Relaxed surfaces of Ca2Pt2Ga (C2/c)

Miller indices refer to the conventional cell with roughly a = 9.7 Å, b = 5.5 Å, c = 7.7 Å, beta = 102.6°. A slab's termination, or an adsorbate's site, needn't be the most stable one. Unless it was free, the lattice is the bulk crystal's, which may come from another functional.

A (11-1) slab (12 Ca, 6 Ga and 12 Pt atoms), relaxed in LDA:
30
Lattice="5.5585 0 0 1.3305 8.463 0 0 0 26.749" pbc="T T F"
Ga 3.364 5.536 7.646
Ca 3.3 2.21 7.669
Pt 3.479 7.884 8.24
Ca 6.195 6.845 8.329
Pt 1.912 4.184 9.144
Pt 4.886 4.198 9.068
Ca 0.643 1.494 9.736
Pt 3.508 0.55 10.131
Ga 3.436 3.004 10.747
Ca 3.462 6.318 10.664
Ca 6.207 4.401 11.822
Ga 6.246 7.739 11.759
Pt 4.9 1.754 12.354
Ca 2.162 0.67 12.8
Pt 2.139 6.487 13.352
Pt 4.792 6.466 13.397
Ca 3.439 3.82 13.949
Pt 0.701 2.736 14.395
Ca 4.953 0.089 14.927
Ga 6.244 5.214 14.99
Ga 2.166 1.486 16.002
Ca 3.47 6.635 16.085
Pt 2.093 3.94 16.618
Ca 4.959 2.996 17.013
Pt 3.69 0.306 17.605
Pt 0.716 0.292 17.681
Ca 6.295 6.108 18.42
Pt 3.453 5.068 18.509
Ca 2.302 2.28 19.08
Ga 3.567 7.416 19.103

A (101) slab (16 Ca, 8 Ga and 16 Pt atoms), relaxed in LDA:
40
Lattice="5.5371 0 0 0 13.5815 0 0 0 24.2222" pbc="T T F"
Pt 0.777 2.508 7.859
Ca 4.861 5.037 7.866
Pt 1.991 9.298 7.859
Ca 3.444 11.828 7.866
Ga 0.629 0.119 8.08
Ga 2.14 6.909 8.08
Ca 3.513 1.883 8.373
Ca 4.793 8.673 8.373
Pt 2.084 4.571 8.734
Pt 0.685 11.362 8.734
Pt 3.641 6.56 10.101
Pt 4.665 13.351 10.101
Ca 0.714 2.377 10.572
Ca 2.055 9.168 10.572
Ga 3.5 4.152 10.768
Ga 4.805 10.942 10.768
Ca 0.832 5.888 11.064
Ca 1.937 12.678 11.064
Pt 3.452 1.723 11.374
Pt 4.854 8.514 11.374
Pt 2.085 3.812 12.848
Pt 0.683 10.603 12.848
Ca 3.6 6.439 13.158
Ca 4.705 13.23 13.158
Ga 2.037 1.384 13.454
Ga 0.732 8.175 13.454
Ca 4.823 3.159 13.65
Ca 3.482 9.949 13.65
Pt 0.873 5.766 14.122
Pt 1.896 12.557 14.122
Pt 3.453 0.964 15.488
Pt 4.852 7.755 15.488
Ca 2.024 3.653 15.849
Ca 0.744 10.444 15.849
Ga 4.909 5.417 16.142
Ga 3.397 12.208 16.142
Ca 0.676 0.499 16.357
Pt 4.76 3.028 16.363
Ca 2.093 7.289 16.357
Pt 3.546 9.819 16.363

A (110) slab (12 Ca, 6 Ga and 12 Pt atoms), relaxed in LDA:
30
Lattice="5.5585 0 0 -1.4701 7.5285 0 0 0 29.221" pbc="T T F"
Ca 3.434 5.429 7.687
Pt 0.515 0.22 8.695
Ca 3.324 1.466 8.733
Ga 0.603 5.936 9.224
Pt 2.066 4.038 9.814
Pt 4.719 3.976 9.844
Ga 0.623 2.06 10.328
Ca 3.414 6.522 10.891
Pt 2.118 0.174 11.128
Ca 3.408 2.655 12.133
Ca 0.662 4.87 12.28
Pt 2.004 7.372 13.356
Ca 0.656 0.975 13.588
Ga 3.443 5.441 14.003
Pt -0.658 3.52 14.598
Pt 1.988 3.47 14.623
Ga 3.446 1.549 15.218
Ca 0.675 6.015 15.633
Pt 3.415 7.146 15.865
Ca 0.668 2.12 16.941
Ca 3.481 4.335 17.088
Pt -0.788 6.816 18.093
Ca 3.475 0.468 18.33
Ga 0.708 4.93 18.893
Pt 2.17 3.014 19.376
Pt 4.823 2.952 19.407
Ga 0.727 1.054 19.997
Ca 3.565 5.524 20.488
Pt 0.815 6.77 20.526
Ca 3.455 1.561 21.534

A (111) slab (12 Ca, 6 Ga and 12 Pt atoms), relaxed in LDA:
30
Lattice="5.5585 0 0 1.2877 9.3723 0 0 0 26.0312" pbc="T T F"
Ca 4.704 0.417 7.673
Ca 3.406 7.03 7.991
Pt 1.906 0.675 8.491
Ga 0.858 2.846 8.554
Pt 4.815 4.606 9.191
Pt 2.214 4.759 9.242
Ga 6.208 6.621 9.622
Pt 4.787 8.6 10.012
Ca 3.432 2.342 10.458
Ca 0.66 0.1 10.906
Ca 3.467 6.291 11.381
Ca 0.689 4.172 11.696
Pt 6.196 7.177 12.125
Ga 4.732 9.173 12.509
Pt 1.994 1.765 13.018
Pt 4.895 1.823 13.013
Ga 3.445 3.787 13.522
Pt 1.981 5.783 13.906
Ca 1.929 8.788 14.335
Ca 4.71 6.669 14.65
Ca 0.671 3.488 15.125
Ca 3.457 1.246 15.573
Pt 3.389 4.36 16.019
Ga 1.969 6.339 16.409
Pt 5.963 8.201 16.789
Pt 3.362 8.354 16.84
Ga 0.473 0.741 17.477
Pt 4.983 2.912 17.54
Ca 4.771 5.93 18.04
Ca 2.185 3.17 18.359
